Relaxed structures from a DFT study of interstitial F next to interstitial H in ZrO2 (P21/c)

They can include metastable forms and reference structures, such as a clean host or a free molecule. Learned potentials proposed many of the starting structures, and made any amorphous part.

A periodic cell (FHO96Zr48, charge +1, net moment 1 μB), relaxed in HSE06:
146
Lattice="-4.2653 -10.3944 -5.2491 4.2653 -10.3944 5.2491 -11.1837 5.1972 5.2491" pbc="T T T"
Zr -3.361 -10.177 -3.718
O -4.952 -9.069 -2.722
O -4.469 -11.713 -2.513
O -4.476 -6.537 -2.504
O -2.622 -14.69 -1.844
O -7.78 -9.531 -1.811
O -2.598 -9.492 -1.843
O -2.609 -4.306 -1.828
Zr -6.044 -10.553 -1.512
Zr -6.043 -5.419 -1.525
Zr -3.802 -13.193 -1.103
Zr -8.967 -8.002 -1.089
Zr -3.79 -8.006 -1.095
O -2.105 -17.296 -0.787
O -2.091 -12.101 -0.798
O -12.396 -6.901 -0.8
O -7.238 -6.926 -0.805
O -2.091 -6.896 -0.786
O -0.232 -19.518 -0.116
O -5.393 -14.342 -0.104
O -0.225 -14.327 -0.132
O -10.53 -9.152 -0.117
O -5.342 -9.105 -0.117
O -0.224 -9.132 -0.124
O -10.536 -3.918 -0.134
O -5.383 -3.93 -0.121
O -0.234 -3.923 -0.11
O -4.897 -11.69 0.102
O -10.081 -6.45 0.111
O -4.922 -6.455 0.117
F -7.268 -10.849 0.459
O -3.05 -13.892 0.785
O -3.035 -8.698 0.794
O -13.345 -3.49 0.777
O -8.213 -3.482 0.782
O -3.06 -3.468 0.813
O -8.284 -8.582 0.85
Zr -1.342 -17.972 1.102
Zr -6.464 -12.837 1.067
Zr -1.338 -12.778 1.095
Zr -11.638 -7.579 1.095
Zr -6.501 -7.579 1.1
Zr -1.331 -7.586 1.093
Zr -11.639 -2.393 1.118
Zr -6.499 -2.377 1.081
Zr -1.335 -2.35 1.079
Zr -4.236 -15.384 1.524
Zr 0.903 -15.378 1.526
Zr -9.384 -10.171 1.534
Zr -4.253 -10.182 1.516
Zr 0.896 -10.181 1.524
Zr -9.402 -4.977 1.518
Zr -4.243 -4.989 1.513
Zr 0.882 -4.964 1.527
Zr -4.244 0.218 1.516
O -2.534 -16.48 1.833
O -2.55 -11.297 1.831
O -12.835 -6.089 1.826
O -7.683 -6.065 1.818
O -2.538 -6.1 1.827
O -7.683 -0.89 1.834
O -2.505 -0.826 1.791
O -7.968 -11.724 2.284
O -0.669 -14.262 2.501
O -5.816 -14.237 2.488
O -10.942 -9.081 2.485
O -5.854 -9.084 2.506
O -0.672 -9.066 2.505
O -10.971 -3.863 2.499
O -5.847 -3.876 2.507
O -0.717 -3.842 2.524
O -5.819 1.333 2.509
O -5.366 -16.92 2.747
O -5.412 -11.707 2.714
O -0.217 -11.732 2.742
O -5.373 -6.553 2.737
O -10.512 -6.542 2.74
O -0.215 -6.534 2.745
O -5.356 -1.354 2.746
O -10.506 -1.337 2.749
O -10.572 -11.722 2.754
O -8.635 -14.673 3.394
O -3.501 -14.705 3.421
O -8.595 -9.494 3.378
O -3.514 -9.512 3.413
O 1.657 -9.504 3.42
O -3.534 -4.366 3.415
O -8.654 -4.314 3.417
O -8.638 0.89 3.427
H -2.481 -2.849 3.575
Zr -6.943 -15.807 3.72
Zr -12.105 -10.611 3.728
Zr -1.786 -10.609 3.716
Zr -1.784 -5.461 3.721
Zr -12.076 -5.42 3.721
Zr -6.959 -5.447 3.716
Zr -12.078 -0.215 3.728
Zr -6.927 -0.215 3.725
Zr -6.878 -10.583 3.796
Zr -9.865 -13.208 4.144
Zr -4.692 -13.211 4.141
Zr 0.457 -13.211 4.149
Zr -9.836 -8.031 4.141
Zr -4.832 -2.88 4.12
O -2.769 -2.083 4.09
Zr -4.688 -8.01 4.154
Zr 0.459 -8.021 4.152
Zr -9.836 -2.816 4.154
Zr -9.843 2.386 4.154
O 2.172 -12.103 4.442
O -2.997 -12.093 4.453
O -8.176 -12.042 4.483
O -8.135 -6.919 4.456
O -2.977 -6.928 4.454
O -8.112 -1.714 4.457
O -1.117 -9.132 5.127
O -6.3 -3.956 5.13
O -6.25 -9.118 5.16
O -10.962 -11.659 5.376
O -5.811 -11.652 5.373
O -0.663 -11.656 5.364
O -10.947 -6.468 5.367
O -5.804 -6.464 5.368
O -0.656 -6.467 5.367
O -10.949 -1.257 5.368
O -5.771 -1.293 5.372
O -10.945 3.943 5.355
O -9.07 -8.711 6.026
O -9.092 -3.485 6.05
O -3.932 -3.487 5.96
O -9.088 1.714 6.043
O -3.93 -8.686 6.051
O 1.2 -8.669 6.052
Zr -7.374 -7.573 6.358
Zr -2.22 -7.585 6.356
Zr -7.4 -2.365 6.366
Zr -5.123 -10.169 6.799
Zr -5.129 -4.977 6.772
O -8.571 -11.296 7.09
O -8.574 -6.089 7.078
O -3.419 -6.075 7.07
O -8.603 -0.884 7.074
O -6.702 -9.054 7.768
O -6.704 -3.858 7.751
O -6.239 -6.523 7.987
Zr -7.816 -5.411 8.966

A periodic cell (FHO96Zr48), relaxed in HSE06:
146
Lattice="-4.2653 -10.3944 -5.2491 4.2653 -10.3944 5.2491 -11.1837 5.1972 5.2491" pbc="T T T"
Zr -3.353 -10.184 -3.719
O -4.935 -9.062 -2.74
O -4.475 -11.716 -2.509
O -4.484 -6.532 -2.5
O -7.75 -9.432 -1.904
O -2.615 -14.675 -1.849
O -2.588 -9.493 -1.84
O -2.608 -4.294 -1.813
Zr -6.061 -10.546 -1.539
Zr -6.051 -5.416 -1.53
Zr -3.823 -13.198 -1.089
Zr -8.967 -7.993 -1.097
Zr -3.786 -8.006 -1.1
O -2.102 -17.282 -0.796
O -2.103 -12.094 -0.786
O -12.392 -6.897 -0.798
O -7.244 -6.901 -0.793
O -2.092 -6.891 -0.763
O -0.213 -19.509 -0.13
O -5.379 -14.362 -0.117
O -0.224 -14.322 -0.136
O -10.511 -9.153 -0.142
O -5.326 -9.089 -0.133
O -0.219 -9.134 -0.119
O -10.531 -3.924 -0.128
O -5.38 -3.927 -0.126
O -0.228 -3.914 -0.102
O -4.918 -11.678 0.121
O -4.916 -6.45 0.116
O -10.08 -6.448 0.115
F -7.301 -10.752 0.177
O -3.045 -13.894 0.785
O -3.026 -8.701 0.794
O -13.332 -3.528 0.792
O -8.201 -3.491 0.781
O -3.061 -3.464 0.821
O -8.278 -8.566 0.853
Zr -1.341 -17.962 1.094
Zr -1.339 -12.776 1.09
Zr -6.534 -12.738 1.107
Zr -11.615 -7.6 1.098
Zr -6.493 -7.58 1.099
Zr -1.329 -7.586 1.099
Zr -11.65 -2.38 1.148
Zr -6.496 -2.375 1.079
Zr -1.336 -2.345 1.083
Zr -4.259 -15.366 1.515
Zr 0.906 -15.377 1.537
Zr -9.287 -10.223 1.528
Zr -4.254 -10.176 1.513
Zr 0.905 -10.184 1.521
Zr -9.399 -4.977 1.52
Zr -4.239 -4.994 1.512
Zr 0.887 -4.958 1.534
Zr -4.249 0.241 1.497
O -2.547 -16.484 1.83
O -2.545 -11.297 1.834
O -12.832 -6.116 1.839
O -7.678 -6.064 1.823
O -2.535 -6.1 1.828
O -7.682 -0.895 1.832
O -2.513 -0.819 1.78
O -7.893 -11.636 2.191
O -0.665 -14.259 2.498
O -5.832 -14.217 2.48
O -10.925 -9.095 2.479
O -5.846 -9.087 2.49
O -0.662 -9.067 2.504
O -10.96 -3.88 2.517
O -5.841 -3.872 2.502
O -0.718 -3.844 2.521
O -5.83 1.336 2.492
O -5.373 -16.911 2.748
O -5.383 -11.706 2.738
O -0.21 -11.73 2.739
O -10.503 -6.551 2.741
O -5.373 -6.558 2.736
O -0.213 -6.531 2.748
O -5.345 -1.342 2.745
O -10.559 -11.731 2.757
O -10.507 -1.335 2.763
O -8.622 -14.656 3.389
O -3.506 -14.698 3.41
O -8.597 -9.496 3.393
O -3.501 -9.507 3.408
O 1.671 -9.5 3.405
O -3.546 -4.394 3.424
O -8.642 -4.31 3.419
O -8.636 0.892 3.418
H -2.437 -2.903 3.587
Zr -6.94 -15.799 3.723
Zr -12.087 -10.603 3.715
Zr -1.785 -10.613 3.711
Zr -6.955 -5.452 3.716
Zr -1.785 -5.469 3.734
Zr -12.074 -5.43 3.72
Zr -12.079 -0.214 3.749
Zr -6.924 -0.213 3.724
Zr -6.942 -10.667 3.782
Zr -4.696 -13.212 4.142
Zr -9.835 -8.042 4.13
Zr -4.708 -8.036 4.146
Zr 0.469 -8.019 4.142
Zr -4.818 -2.881 4.11
O -2.746 -2.121 4.059
Zr -9.824 -13.189 4.159
Zr 0.459 -13.205 4.151
Zr -9.831 -2.822 4.159
Zr -9.833 2.385 4.153
O 2.175 -12.095 4.445
O -2.992 -12.095 4.453
O -8.134 -6.922 4.456
O -2.986 -6.939 4.453
O -8.115 -1.708 4.46
O -8.205 -12.018 4.65
O -1.113 -9.131 5.119
O -6.297 -3.961 5.12
O -6.259 -9.139 5.151
O -5.801 -11.675 5.387
O -0.661 -11.655 5.358
O -10.965 -11.649 5.383
O -10.946 -6.469 5.363
O -5.803 -6.471 5.367
O -0.66 -6.481 5.372
O -10.946 -1.255 5.377
O -5.773 -1.308 5.364
O -10.942 3.944 5.356
O -9.068 -8.72 6.03
O -3.937 -8.698 6.043
O 1.22 -8.678 6.009
O -9.082 -3.489 6.046
O -3.944 -3.482 5.959
O -9.072 1.701 6.032
Zr -2.234 -7.584 6.35
Zr -7.369 -7.586 6.352
Zr -7.386 -2.363 6.367
Zr -5.13 -10.177 6.787
Zr -5.129 -4.971 6.764
O -8.568 -6.097 7.075
O -3.425 -6.077 7.071
O -8.601 -0.889 7.076
O -8.598 -11.314 7.165
O -6.696 -3.865 7.74
O -6.703 -9.06 7.768
O -6.232 -6.526 7.988
Zr -7.801 -5.404 8.962

A periodic cell (FHO96Zr48, charge -2), relaxed in HSE06:
146
Lattice="-4.2653 -10.3944 -5.2491 4.2653 -10.3944 5.2491 -11.1837 5.1972 5.2491" pbc="T T T"
Zr -3.374 -10.158 -3.835
O -4.941 -9.052 -2.712
O -4.488 -11.727 -2.509
O -4.465 -6.515 -2.481
O -2.596 -14.664 -1.902
O -7.748 -9.478 -1.84
O -2.618 -9.514 -1.844
O -2.627 -4.323 -1.832
Zr -6.034 -10.603 -1.534
Zr -6.052 -5.419 -1.467
Zr -3.808 -13.219 -1.133
Zr -8.958 -8.022 -1.083
Zr -3.796 -8.039 -1.104
O -7.247 -12.083 -0.804
O -2.097 -12.104 -0.811
O -12.382 -6.878 -0.827
O -2.087 -6.914 -0.807
O -7.278 -6.882 -0.708
O -2.362 -16.879 -0.408
O -5.361 -14.321 -0.159
O -0.491 -19.416 -0.07
O -0.236 -14.357 -0.149
O -10.54 -9.127 -0.122
O -5.38 -9.134 -0.105
O -0.24 -9.14 -0.139
O -0.228 -3.955 -0.135
O -10.516 -3.92 -0.128
O -5.384 -3.915 -0.098
O -4.916 -11.662 0.122
O -10.061 -6.457 0.129
O -4.924 -6.469 0.143
O -3.03 -13.914 0.764
O -8.206 -8.716 0.803
O -3.04 -8.701 0.783
O -8.189 -3.488 0.798
O -3.067 -3.511 0.783
O -13.424 -3.323 0.917
Zr -6.484 -12.783 1.085
Zr -1.342 -12.79 1.086
Zr -11.641 -7.559 1.093
Zr -6.509 -7.589 1.122
Zr -1.32 -7.583 1.097
Zr -6.485 -2.361 1.101
Zr -1.376 -2.39 1.111
Zr -11.636 -2.349 1.102
Zr -1.345 -17.913 1.169
Zr -4.203 -15.398 1.511
Zr 0.891 -15.377 1.502
Zr -9.436 -10.209 1.547
Zr -4.246 -10.18 1.53
Zr 0.895 -10.206 1.546
Zr -9.401 -4.973 1.523
Zr -4.253 -4.985 1.537
Zr 0.923 -4.941 1.473
Zr -4.249 0.249 1.51
O -7.691 -11.309 1.836
O -2.545 -11.301 1.829
O -2.534 -6.108 1.829
O -12.821 -6.027 1.776
O -2.556 -0.881 1.824
O -7.7 -6.097 1.859
O -7.701 -0.893 1.851
O -2.614 -16.553 2.053
O -5.743 -14.268 2.461
O -0.678 -14.273 2.492
O -5.815 -9.07 2.515
O -0.668 -9.053 2.473
O -10.954 -9.029 2.504
O -10.966 -3.851 2.492
O -5.825 -3.861 2.514
O -0.683 -3.864 2.487
O -5.826 1.327 2.499
O -0.236 -11.756 2.731
O -10.475 -11.739 2.747
O -5.361 -11.733 2.748
O -10.525 -6.517 2.746
O -0.169 -6.517 2.739
O -10.512 -1.332 2.745
O -5.366 -1.326 2.739
O -5.355 -16.935 2.751
O -5.373 -6.535 2.757
O -8.412 -14.511 3.236
O -3.46 -14.653 3.431
O -8.637 -9.502 3.427
O -3.478 -9.494 3.407
O -8.65 -4.316 3.417
O -3.481 -4.299 3.389
O -8.656 0.884 3.445
O 1.522 -9.691 3.52
Zr -6.908 -15.797 3.687
Zr -12.143 -10.697 3.694
Zr -6.952 -10.634 3.729
Zr -1.753 -10.587 3.717
Zr -12.106 -5.404 3.706
Zr -6.94 -5.417 3.742
Zr -1.771 -5.427 3.717
Zr -12.089 -0.215 3.719
Zr -6.947 -0.24 3.748
Zr -4.673 -13.204 4.144
Zr 0.465 -13.215 4.141
Zr -9.864 -8.026 4.141
Zr -9.845 -2.829 4.147
Zr -4.697 -2.814 4.143
Zr -9.844 2.407 4.14
Zr -9.83 -13.341 4.209
Zr -4.699 -8.023 4.154
Zr 0.597 -7.97 4.162
O 2.171 -12.153 4.434
O -3.01 -6.895 4.448
O -8.118 -1.76 4.443
O -8.129 -12.102 4.482
O -2.98 -12.063 4.474
O -8.143 -6.9 4.465
H -9.846 -15.267 4.685
O -6.274 -9.129 5.134
O -1.083 -9.098 5.098
O -6.263 -3.928 5.145
O -10.991 -11.671 5.365
O -5.788 -11.643 5.375
O -0.652 -11.64 5.366
O -10.96 -6.474 5.374
O -5.807 -6.465 5.369
O -0.717 -6.448 5.374
O -10.94 -1.277 5.363
O -5.8 -1.275 5.368
O -11.056 3.876 5.389
O -3.882 -3.531 5.945
O -3.929 -8.71 6.031
O -9.106 -3.52 6.034
O -9.145 1.848 6.043
O -9.11 -8.664 6.052
O 1.193 -8.637 6.063
Zr -2.214 -7.584 6.335
Zr -7.381 -7.565 6.356
Zr -7.423 -2.381 6.412
Zr -5.139 -10.169 6.781
Zr -5.096 -4.962 6.758
O -8.429 -0.599 6.832
O -8.542 -11.22 7.063
O -8.55 -6.068 7.094
O -3.423 -6.126 7.077
O -6.707 -9.054 7.75
O -6.617 -3.945 7.768
O -6.227 -6.541 7.993
F -8.491 -2.422 8.28
Zr -7.782 -5.39 9.016

A periodic cell (FHO96Zr48, charge +1, net moment 1 μB), relaxed in DD-r2SCAN (20.6% exact exchange):
146
Lattice="-4.2734 -10.3983 -5.2344 4.2734 -10.3983 5.2344 -11.1317 5.1992 5.2344" pbc="T T T"
Zr -3.369 -10.186 -3.705
O -4.956 -9.069 -2.707
O -4.462 -11.72 -2.509
O -4.467 -6.541 -2.5
O -2.641 -14.722 -1.816
O -7.781 -9.554 -1.793
O -2.616 -9.521 -1.813
O -2.627 -4.33 -1.798
Zr -6.036 -10.551 -1.505
Zr -6.032 -5.415 -1.518
Zr -3.794 -13.194 -1.101
Zr -8.947 -8.001 -1.088
Zr -3.785 -8.003 -1.09
O -2.085 -17.326 -0.805
O -2.07 -12.13 -0.815
O -7.205 -6.951 -0.821
O -12.348 -6.923 -0.815
O -2.07 -6.924 -0.8
O -0.238 -19.526 -0.108
O -5.383 -14.349 -0.1
O -0.233 -14.334 -0.123
O -10.508 -9.156 -0.11
O -5.334 -9.111 -0.11
O -0.231 -9.138 -0.115
O -10.513 -3.922 -0.126
O -5.375 -3.933 -0.113
O -0.24 -3.925 -0.102
O -4.88 -11.692 0.097
O -10.044 -6.451 0.106
O -4.902 -6.456 0.113
F -7.248 -10.855 0.452
O -3.057 -13.872 0.805
O -3.043 -8.675 0.817
O -13.321 -3.472 0.8
O -8.203 -3.461 0.801
O -3.066 -3.444 0.833
O -8.264 -8.578 0.861
Zr -1.333 -17.984 1.101
Zr -6.436 -12.849 1.063
Zr -1.329 -12.787 1.094
Zr -11.601 -7.584 1.094
Zr -6.477 -7.588 1.098
Zr -1.322 -7.593 1.093
Zr -11.604 -2.394 1.118
Zr -6.476 -2.383 1.08
Zr -1.326 -2.355 1.076
Zr -4.219 -15.395 1.52
Zr 0.904 -15.389 1.526
Zr -9.358 -10.177 1.526
Zr -4.238 -10.189 1.514
Zr 0.898 -10.19 1.522
Zr -9.372 -4.984 1.515
Zr -4.227 -4.995 1.51
Zr 0.884 -4.971 1.523
Zr -4.229 0.214 1.511
O -2.503 -16.462 1.809
O -2.52 -11.277 1.807
O -12.775 -6.068 1.804
O -2.506 -6.076 1.802
O -7.639 -6.049 1.795
O -7.637 -0.866 1.81
O -2.477 -0.804 1.768
O -7.937 -11.721 2.259
O -0.666 -14.264 2.502
O -5.796 -14.241 2.487
O -10.91 -9.082 2.485
O -5.84 -9.088 2.504
O -0.669 -9.067 2.506
O -10.937 -3.863 2.502
O -5.829 -3.875 2.507
O -0.714 -3.84 2.524
O -5.801 1.336 2.509
O -5.333 -16.928 2.734
O -10.522 -11.726 2.744
O -5.389 -11.714 2.702
O -0.2 -11.737 2.729
O -5.34 -6.558 2.724
O -10.464 -6.547 2.728
O -0.197 -6.538 2.732
O -5.323 -1.356 2.732
O -10.459 -1.338 2.738
O -8.607 -14.69 3.399
O -3.496 -14.734 3.433
O -8.574 -9.517 3.385
O -3.511 -9.541 3.426
O 1.648 -9.531 3.432
O -3.526 -4.386 3.423
O -8.633 -4.339 3.429
O -8.617 0.867 3.441
H -2.439 -2.843 3.548
Zr -6.906 -15.807 3.711
Zr -12.054 -10.61 3.719
Zr -1.767 -10.608 3.707
Zr -1.765 -5.458 3.711
Zr -12.025 -5.416 3.712
Zr -6.924 -5.444 3.707
Zr -12.03 -0.209 3.722
Zr -6.892 -0.211 3.716
Zr -6.85 -10.587 3.795
Zr -9.818 -13.204 4.139
Zr -4.666 -13.211 4.131
Zr 0.47 -13.209 4.139
Zr -9.794 -8.028 4.131
Zr -4.662 -8.009 4.143
Zr 0.472 -8.018 4.142
Zr -4.799 -2.877 4.108
Zr -9.794 -2.812 4.144
O -2.739 -2.087 4.062
Zr -9.8 2.393 4.143
O -2.955 -12.123 4.421
O 2.2 -12.13 4.411
O -2.936 -6.955 4.421
O -8.077 -6.945 4.426
O -8.054 -1.74 4.425
O -8.119 -12.067 4.472
O -1.103 -9.137 5.12
O -6.267 -3.957 5.123
O -6.221 -9.124 5.153
O -0.635 -11.658 5.343
O -10.888 -6.467 5.347
O -5.76 -6.464 5.348
O -0.628 -6.467 5.347
O -10.89 -1.255 5.349
O -10.886 3.948 5.336
O -10.905 -11.66 5.358
O -5.762 -11.655 5.357
O -5.729 -1.29 5.353
O -9.038 -8.692 6.031
O -3.904 -3.475 5.951
O -9.056 1.74 6.048
O -3.915 -8.664 6.056
O 1.201 -8.647 6.056
O -9.06 -3.463 6.055
Zr -7.328 -7.58 6.343
Zr -2.189 -7.593 6.339
Zr -7.353 -2.372 6.35
Zr -5.083 -10.178 6.782
Zr -5.088 -4.982 6.752
O -8.505 -6.067 7.039
O -3.366 -6.055 7.033
O -8.532 -0.859 7.034
O -8.506 -11.277 7.061
O -6.66 -3.857 7.737
O -6.66 -9.054 7.754
O -6.182 -6.525 7.961
Zr -7.757 -5.406 8.943

A periodic cell (FHO96Zr48), relaxed in DD-r2SCAN (20.6% exact exchange):
146
Lattice="-4.2734 -10.3983 -5.2344 4.2734 -10.3983 5.2344 -11.1317 5.1992 5.2344" pbc="T T T"
Zr -3.362 -10.19 -3.709
O -4.941 -9.061 -2.729
O -4.472 -11.72 -2.506
O -4.478 -6.534 -2.5
O -7.749 -9.446 -1.894
O -2.635 -14.7 -1.826
O -2.609 -9.518 -1.814
O -2.63 -4.317 -1.786
Zr -6.056 -10.543 -1.537
Zr -6.043 -5.411 -1.526
Zr -3.82 -13.196 -1.087
Zr -8.95 -7.99 -1.097
Zr -3.786 -8.002 -1.098
O -2.086 -17.308 -0.816
O -2.09 -12.118 -0.802
O -12.348 -6.917 -0.816
O -7.216 -6.921 -0.808
O -2.075 -6.918 -0.782
O -0.222 -19.514 -0.126
O -5.377 -14.364 -0.111
O -0.234 -14.326 -0.13
O -10.489 -9.156 -0.138
O -5.326 -9.095 -0.129
O -0.23 -9.138 -0.112
O -10.513 -3.924 -0.12
O -5.376 -3.929 -0.12
O -0.238 -3.915 -0.096
O -4.913 -11.676 0.114
O -4.898 -6.45 0.109
O -10.046 -6.447 0.108
F -7.314 -10.766 0.168
O -3.055 -13.873 0.803
O -3.039 -8.677 0.813
O -13.311 -3.506 0.811
O -8.193 -3.468 0.799
O -3.07 -3.438 0.839
O -8.26 -8.562 0.861
Zr -1.336 -17.971 1.088
Zr -1.332 -12.783 1.087
Zr -6.513 -12.748 1.105
Zr -11.578 -7.607 1.095
Zr -6.474 -7.588 1.094
Zr -1.324 -7.592 1.096
Zr -11.614 -2.383 1.149
Zr -6.475 -2.378 1.076
Zr -1.331 -2.348 1.078
Zr -4.246 -15.375 1.51
Zr 0.904 -15.386 1.533
Zr -9.251 -10.237 1.521
Zr -4.242 -10.182 1.509
Zr 0.903 -10.191 1.515
Zr -9.371 -4.982 1.516
Zr -4.227 -4.998 1.507
Zr 0.885 -4.962 1.528
Zr -4.237 0.24 1.489
O -2.521 -16.467 1.806
O -2.519 -11.276 1.808
O -12.776 -6.096 1.815
O -2.507 -6.074 1.801
O -7.638 -6.046 1.799
O -7.64 -0.869 1.807
O -2.486 -0.795 1.752
O -7.86 -11.642 2.19
O -0.665 -14.26 2.496
O -5.816 -14.219 2.48
O -10.893 -9.095 2.475
O -5.834 -9.091 2.488
O -0.662 -9.066 2.502
O -10.929 -3.878 2.517
O -5.826 -3.868 2.499
O -0.72 -3.84 2.521
O -5.815 1.341 2.49
O -5.343 -16.917 2.733
O -10.516 -11.734 2.743
O -5.352 -11.711 2.725
O -0.196 -11.735 2.724
O -10.459 -6.554 2.726
O -5.343 -6.561 2.721
O -0.2 -6.531 2.734
O -5.314 -1.34 2.73
O -10.462 -1.335 2.75
O -8.598 -14.671 3.393
O -3.503 -14.724 3.42
O -8.574 -9.515 3.397
O -3.5 -9.532 3.419
O 1.659 -9.524 3.414
O -3.543 -4.413 3.429
O -8.624 -4.333 3.429
O -8.617 0.872 3.428
H -2.395 -2.894 3.554
Zr -6.907 -15.797 3.712
Zr -12.039 -10.599 3.702
Zr -1.769 -10.609 3.7
Zr -1.771 -5.462 3.723
Zr -12.027 -5.425 3.71
Zr -6.922 -5.447 3.705
Zr -12.033 -0.207 3.74
Zr -6.892 -0.206 3.714
Zr -6.907 -10.665 3.775
O -2.72 -2.123 4.024
Zr -9.783 -13.183 4.147
Zr -4.671 -13.21 4.131
Zr 0.468 -13.202 4.139
Zr -9.794 -8.039 4.116
Zr -4.684 -8.032 4.134
Zr 0.479 -8.013 4.128
Zr -4.788 -2.875 4.096
Zr -9.792 -2.816 4.148
Zr -9.793 2.394 4.141
O -2.952 -12.121 4.42
O 2.199 -12.121 4.411
O -2.949 -6.961 4.419
O -8.08 -6.944 4.425
O -8.063 -1.73 4.426
O -8.157 -12.032 4.634
O -6.231 -9.142 5.143
O -1.103 -9.134 5.109
O -6.268 -3.96 5.11
O -0.636 -11.654 5.335
O -10.89 -6.467 5.341
O -5.762 -6.469 5.345
O -0.635 -6.477 5.349
O -5.736 -1.305 5.344
O -10.887 3.951 5.335
O -5.758 -11.676 5.368
O -10.91 -11.648 5.361
O -10.891 -1.252 5.357
O -3.92 -3.468 5.947
O -9.037 -8.7 6.031
O -3.923 -8.674 6.046
O 1.22 -8.656 6.006
O -9.054 -3.466 6.048
O -9.042 1.727 6.034
Zr -7.326 -7.59 6.335
Zr -2.206 -7.589 6.332
Zr -7.343 -2.367 6.349
Zr -5.093 -4.974 6.741
Zr -5.094 -10.183 6.769
O -8.503 -6.074 7.035
O -3.375 -6.055 7.032
O -8.537 -0.864 7.035
O -8.535 -11.294 7.131
O -6.656 -3.861 7.723
O -6.665 -9.058 7.753
O -6.179 -6.527 7.959
Zr -7.747 -5.397 8.936

A periodic cell (FHO96Zr48, charge -2), relaxed in DD-r2SCAN (20.6% exact exchange):
146
Lattice="-4.2734 -10.3983 -5.2344 4.2734 -10.3983 5.2344 -11.1317 5.1992 5.2344" pbc="T T T"
Zr -3.375 -10.167 -3.822
O -4.943 -9.052 -2.702
O -4.475 -11.734 -2.512
O -4.452 -6.519 -2.481
O -2.603 -14.681 -1.894
O -7.744 -9.499 -1.824
O -2.634 -9.545 -1.815
O -2.645 -4.35 -1.805
Zr -6.019 -10.604 -1.533
Zr -6.038 -5.419 -1.459
Zr -3.801 -13.221 -1.135
Zr -8.938 -8.022 -1.082
Zr -3.788 -8.038 -1.102
O -7.215 -12.106 -0.822
O -2.077 -12.131 -0.827
O -12.337 -6.899 -0.843
O -2.065 -6.941 -0.828
O -7.246 -6.907 -0.718
O -2.357 -16.873 -0.4
O -5.35 -14.331 -0.157
O -0.488 -19.429 -0.078
O -0.241 -14.365 -0.143
O -10.516 -9.133 -0.117
O -5.371 -9.141 -0.101
O -0.246 -9.146 -0.133
O -0.235 -3.955 -0.129
O -10.497 -3.923 -0.124
O -5.377 -3.92 -0.091
O -4.893 -11.668 0.114
O -10.025 -6.459 0.121
O -4.9 -6.472 0.136
O -3.027 -13.909 0.773
O -8.193 -8.706 0.82
O -3.043 -8.682 0.799
O -8.179 -3.469 0.814
O -3.073 -3.488 0.798
O -13.407 -3.288 0.952
Zr -6.459 -12.797 1.079
Zr -1.332 -12.802 1.081
Zr -11.603 -7.569 1.089
Zr -6.484 -7.599 1.12
Zr -1.311 -7.59 1.092
Zr -11.6 -2.354 1.103
Zr -6.463 -2.366 1.099
Zr -1.363 -2.396 1.104
Zr -1.333 -17.923 1.167
Zr -4.181 -15.415 1.503
Zr 0.896 -15.389 1.498
Zr -9.404 -10.221 1.543
Zr -4.229 -10.19 1.523
Zr 0.893 -10.212 1.535
Zr -9.37 -4.982 1.517
Zr -4.236 -4.991 1.531
Zr 0.93 -4.949 1.466
Zr -4.23 0.244 1.501
O -7.652 -11.303 1.818
O -2.517 -11.288 1.803
O -7.656 -6.079 1.834
O -2.503 -6.087 1.801
O -12.759 -6.01 1.755
O -7.658 -0.872 1.829
O -2.524 -0.862 1.796
O -2.588 -16.554 2.046
O -5.718 -14.276 2.454
O -0.675 -14.279 2.491
O -5.796 -9.075 2.514
O -0.663 -9.052 2.47
O -10.921 -9.036 2.503
O -10.932 -3.853 2.491
O -5.807 -3.861 2.513
O -0.676 -3.864 2.482
O -5.806 1.328 2.497
O -5.323 -16.944 2.736
O -10.435 -11.754 2.738
O -0.219 -11.763 2.715
O -5.33 -11.741 2.733
O -10.476 -6.526 2.73
O -5.341 -6.541 2.742
O -0.149 -6.518 2.724
O -10.464 -1.334 2.731
O -5.333 -1.326 2.724
O -8.373 -14.514 3.22
O -3.451 -14.68 3.44
O -8.615 -9.529 3.436
O -3.469 -9.519 3.413
O -8.628 -4.341 3.423
O -3.473 -4.321 3.392
O 1.517 -9.706 3.521
O -8.635 0.865 3.453
Zr -6.873 -15.798 3.672
Zr -12.09 -10.694 3.685
Zr -6.915 -10.636 3.72
Zr -1.732 -10.586 3.706
Zr -12.055 -5.403 3.696
Zr -6.905 -5.414 3.73
Zr -1.751 -5.425 3.704
Zr -12.039 -0.208 3.709
Zr -6.913 -0.234 3.738
Zr -4.645 -13.205 4.131
Zr 0.473 -13.217 4.127
Zr -9.82 -8.025 4.128
Zr -4.672 -8.023 4.141
Zr 0.617 -7.96 4.148
Zr -9.801 -2.826 4.133
Zr -4.669 -2.81 4.128
Zr -9.803 2.418 4.127
Zr -9.78 -13.344 4.204
O 2.193 -12.181 4.396
O -2.94 -12.088 4.443
O -8.086 -6.926 4.432
O -2.971 -6.918 4.414
O -8.062 -1.783 4.411
O -8.079 -12.122 4.462
H -9.743 -15.264 4.721
O -6.245 -9.135 5.126
O -1.065 -9.105 5.088
O -6.235 -3.93 5.137
O -10.934 -11.675 5.343
O -0.623 -11.645 5.344
O -10.902 -6.474 5.35
O -5.764 -6.465 5.346
O -10.882 -1.275 5.341
O -5.757 -1.276 5.349
O -5.745 -11.646 5.353
O -0.69 -6.455 5.35
O -11.003 3.884 5.36
O -3.858 -3.519 5.931
O -3.91 -8.694 6.03
O -9.07 -3.506 6.026
O -9.109 1.866 6.04
O -9.079 -8.642 6.056
O 1.206 -8.627 6.053
Zr -7.336 -7.572 6.337
Zr -2.182 -7.594 6.316
Zr -7.376 -2.392 6.393
Zr -5.058 -4.967 6.737
Zr -5.101 -10.178 6.761
O -8.366 -0.597 6.798
O -8.468 -11.192 7.023
O -3.374 -6.112 7.039
O -8.489 -6.047 7.051
O -6.664 -9.051 7.736
O -6.573 -3.947 7.756
O -6.174 -6.539 7.965
F -8.462 -2.423 8.257
Zr -7.744 -5.39 8.983
